Relaxed structures: P-4m2 AlGaAs2(112) [zincblende (110)] on P63/mmc WSe2(0001)

2 cells of AlGaAs2(112) on 10 of WSe2(0001), with [1-10] along [1-100]; the film is strained by +3.0% and +1.1% in the plane and −0.9% along its normal. The learned potential PET-MAD placed the film on the substrate, for up to three pairs of terminations. DFT then relaxed up to 6 Å on each side of the interface, with the rest of the substrate held and the rest of the film rigid, and the same atoms of each slab alone.

The strained slab of P-4m2 AlGaAs2(112) [zincblende (110)] alone (22 Al, 44 As and 22 Ga atoms), relaxed in r2SCAN+rVV10:
88
Lattice="0 5.7146 0 -16.4966 0 0 0 0 33.6" pbc="T T F"
As -14.764 1.376 6.684
As -10.646 1.351 6.676
As -6.516 1.376 6.684
As -2.397 1.351 6.676
Ga -12.697 2.516 7.338
Al -8.587 2.51 7.344
Ga -4.448 2.516 7.338
Al -0.339 2.51 7.344
Al -14.767 0.084 8.777
Ga -10.639 0.084 8.796
Al -6.518 0.083 8.777
Ga -2.39 0.084 8.796
As -12.704 4.397 8.876
As -8.578 4.396 8.865
As -4.455 4.397 8.875
As -0.329 4.396 8.865
As -14.758 1.494 10.826
As -10.64 1.508 10.836
As -6.509 1.494 10.826
As -2.392 1.508 10.836
Al -12.703 2.913 10.86
Ga -8.57 2.913 10.864
Al -4.455 2.913 10.86
Ga -0.322 2.913 10.864
Ga -14.751 0.067 12.834
Al -10.634 0.067 12.827
Ga -6.503 0.067 12.834
Al -2.386 0.067 12.827
As -12.688 4.371 12.829
As -8.575 4.385 12.832
As -4.44 4.371 12.829
As -0.327 4.385 12.832
As -14.769 1.528 14.817
As -10.634 1.514 14.813
As -6.521 1.528 14.817
As -2.386 1.514 14.813
Ga -12.697 2.924 14.819
Al -8.58 2.925 14.811
Ga -4.448 2.924 14.819
Al -0.332 2.925 14.811
Al -14.774 0.067 16.796
Ga -10.642 0.067 16.803
Al -6.525 0.067 16.796
Ga -2.394 0.067 16.803
As -12.714 4.385 16.802
As -8.579 4.371 16.798
As -4.466 4.385 16.802
As -0.331 4.371 16.798
As -14.773 1.514 18.782
As -10.66 1.528 18.786
As -6.525 1.514 18.782
As -2.412 1.528 18.786
Al -12.719 2.925 18.78
Ga -8.588 2.924 18.788
Al -4.471 2.925 18.78
Ga -0.339 2.924 18.788
Ga -14.781 0.067 20.772
Al -10.665 0.067 20.765
Ga -6.533 0.067 20.772
Al -2.416 0.067 20.765
As -12.719 4.371 20.767
As -8.605 4.385 20.771
As -4.47 4.371 20.767
As -0.357 4.385 20.771
Ga -12.722 2.906 22.744
Al -8.592 2.917 22.733
Ga -4.473 2.906 22.744
Al -0.343 2.917 22.733
As -14.788 1.492 22.776
As -10.651 1.502 22.753
As -6.54 1.492 22.776
As -2.403 1.502 22.753
As -12.72 4.397 24.737
As -8.59 4.393 24.719
As -4.472 4.397 24.737
As -0.341 4.393 24.719
Al -14.775 0.079 24.823
Ga -10.656 0.082 24.799
Al -6.527 0.079 24.823
Ga -2.408 0.082 24.799
Al -12.711 2.521 26.273
Ga -8.604 2.517 26.264
Al -4.463 2.521 26.273
Ga -0.355 2.517 26.264
As -10.654 1.347 26.924
As -2.406 1.347 26.924
As -14.783 1.375 26.913
As -6.535 1.375 26.913
